Relaxed structures: P63mc CdSe(0001)A on P-3m1 BaMg2P2(0001)

4 cells of CdSe(0001)A on 4 of BaMg2P2(0001), with [1-210] along [11-20]; the film is strained by +0.5% and +0.5% in the plane and −0.4% along its normal. The learned potential PET-MAD placed the film on the substrate, for up to three pairs of terminations. DFT then relaxed up to 6 Å on each side of the interface, with the rest of the substrate held and the rest of the film rigid, and the same atoms of each slab alone.

The interface (12 Ba, 28 Cd, 24 Mg, 24 P and 28 Se atoms), relaxed in r2SCAN+rVV10:
116
Lattice="8.7 0 0 -4.35 7.5345 0 0 0 60.48" pbc="T T F"
Mg 2.169 1.257 7.637
Mg 6.519 1.257 7.637
Mg -0.006 5.025 7.637
Mg 4.344 5.025 7.637
P -0.004 2.511 8.189
P 4.346 2.511 8.189
P -2.179 6.279 8.189
P 2.171 6.279 8.189
Ba 0.001 0.003 10.37
Ba 4.351 0.003 10.37
Ba -2.174 3.77 10.37
Ba 2.176 3.77 10.37
P 2.175 1.256 12.455
P 6.525 1.256 12.455
P 0 5.023 12.455
P 4.35 5.023 12.455
Mg 0 2.511 13.214
Mg 4.35 2.511 13.214
Mg -2.175 6.279 13.214
Mg 2.175 6.279 13.214
Mg 2.175 1.256 15.071
Mg 6.525 1.256 15.071
Mg 0 5.023 15.071
Mg 4.35 5.023 15.071
P 0 2.511 15.83
P 4.35 2.511 15.83
P -2.175 6.279 15.83
P 2.175 6.279 15.83
Ba 0 0 17.932
Ba 4.35 0 17.932
Ba -2.175 3.767 17.932
Ba 2.175 3.767 17.932
P 2.175 1.256 20.033
P 6.525 1.256 20.033
P 0 5.023 20.033
P 4.35 5.023 20.033
Mg 0 2.511 20.792
Mg 4.35 2.511 20.792
Mg -2.175 6.279 20.792
Mg 2.175 6.279 20.792
Mg 2.175 1.256 22.649
Mg 6.525 1.256 22.649
Mg 0 5.023 22.649
Mg 4.35 5.023 22.649
P 0 2.511 23.408
P 4.35 2.511 23.408
P -2.175 6.279 23.408
P 2.175 6.279 23.408
Ba -2.173 3.865 25.445
Ba -4.264 7.484 25.446
Ba -0.085 7.483 25.444
Ba 2.181 3.762 25.637
P 6.525 1.256 26.665
P 2.182 1.271 28.041
P 0.019 5.009 28.041
P 4.338 5.006 28.042
Mg 4.641 2.342 28.317
Mg -0.273 2.35 28.309
Mg 2.177 6.59 28.305
Mg -2.176 6.277 28.614
Se 6.546 1.237 29.648
Cd 2.173 1.333 30.696
Cd 0.065 4.986 30.696
Cd 4.28 4.986 30.697
Se -2.175 6.277 31.616
Se 0.179 2.615 31.986
Se 4.185 2.606 31.98
Se 2.173 6.068 31.99
Cd 6.534 1.248 32.186
Cd -2.173 6.272 34.386
Cd 0.067 2.543 34.591
Cd 4.282 2.545 34.585
Cd 2.176 6.197 34.594
Se 2.174 1.25 35.403
Se 6.524 1.25 35.403
Se -0.001 5.018 35.403
Se 4.349 5.018 35.403
Cd 2.174 1.25 38.06
Cd 6.524 1.25 38.06
Cd -0.001 5.018 38.06
Cd 4.349 5.018 38.06
Se -0.001 2.506 38.913
Se 4.349 2.506 38.913
Se -2.176 6.273 38.913
Se 2.174 6.273 38.913
Cd -0.001 2.506 41.571
Cd 4.349 2.506 41.571
Cd -2.176 6.273 41.571
Cd 2.174 6.273 41.571
Se 2.174 1.25 42.424
Se 6.524 1.25 42.424
Se -0.001 5.018 42.424
Se 4.349 5.018 42.424
Cd 2.174 1.25 45.082
Cd 6.524 1.25 45.082
Cd -0.001 5.018 45.082
Cd 4.349 5.018 45.082
Se -0.001 2.506 45.935
Se 4.349 2.506 45.935
Se -2.176 6.273 45.935
Se 2.174 6.273 45.935
Cd -0.005 2.513 48.587
Cd 4.344 2.507 48.593
Cd -2.179 6.274 48.586
Cd 2.165 6.275 48.587
Se -0.006 5.02 49.389
Se 2.17 1.251 49.46
Se 6.519 1.253 49.462
Se 4.343 5.019 49.459
Cd -0.005 5.023 52.05
Cd 1.727 0.996 52.055
Cd 6.963 0.996 52.057
Cd 4.347 5.536 52.051
Se -0.005 2.575 53.117
Se -2.125 6.244 53.122
Se 2.117 6.242 53.119

The strained slab of P63mc CdSe(0001)A alone (28 Cd and 28 Se atoms), relaxed in r2SCAN+rVV10:
56
Lattice="8.7 0 0 -4.35 7.5345 0 0 0 38.4" pbc="T T F"
Se 6.524 3.763 7.251
Cd 6.521 1.517 8.813
Cd -0.234 4.887 8.814
Cd 4.583 4.886 8.814
Se 2.178 6.27 9.421
Cd 2.164 1.26 9.93
Se -0.023 2.519 10.049
Se 4.357 2.513 10.038
Se -2.174 6.268 10.037
Cd 2.177 6.269 12.23
Cd -0.025 2.517 12.669
Cd 4.378 2.518 12.658
Cd -2.174 6.239 12.658
Se 2.174 1.248 13.415
Se 6.524 1.248 13.415
Se -0.001 5.015 13.415
Se 4.349 5.015 13.415
Cd 2.174 1.248 16.073
Cd 6.524 1.248 16.073
Cd -0.001 5.015 16.073
Cd 4.349 5.015 16.073
Se -0.001 2.504 16.926
Se 4.349 2.504 16.926
Se -2.176 6.271 16.926
Se 2.174 6.271 16.926
Cd -0.001 2.504 19.584
Cd 4.349 2.504 19.584
Cd -2.176 6.271 19.584
Cd 2.174 6.271 19.584
Se 2.174 1.248 20.437
Se 6.524 1.248 20.437
Se -0.001 5.015 20.437
Se 4.349 5.015 20.437
Cd 2.174 1.248 23.094
Cd 6.524 1.248 23.094
Cd -0.001 5.015 23.094
Cd 4.349 5.015 23.094
Se -0.001 2.504 23.948
Se 4.349 2.504 23.948
Se -2.176 6.271 23.948
Se 2.174 6.271 23.948
Cd -0.005 2.51 26.599
Cd 4.344 2.505 26.606
Cd -2.179 6.272 26.599
Cd 2.165 6.273 26.599
Se -0.006 5.018 27.402
Se 2.169 1.249 27.472
Se 6.519 1.251 27.475
Se 4.343 5.016 27.471
Cd 1.726 0.994 30.068
Cd 6.963 0.994 30.069
Cd -0.005 5.021 30.062
Cd 4.347 5.534 30.064
Se -0.005 2.573 31.13
Se -2.125 6.241 31.135
Se 2.117 6.24 31.131
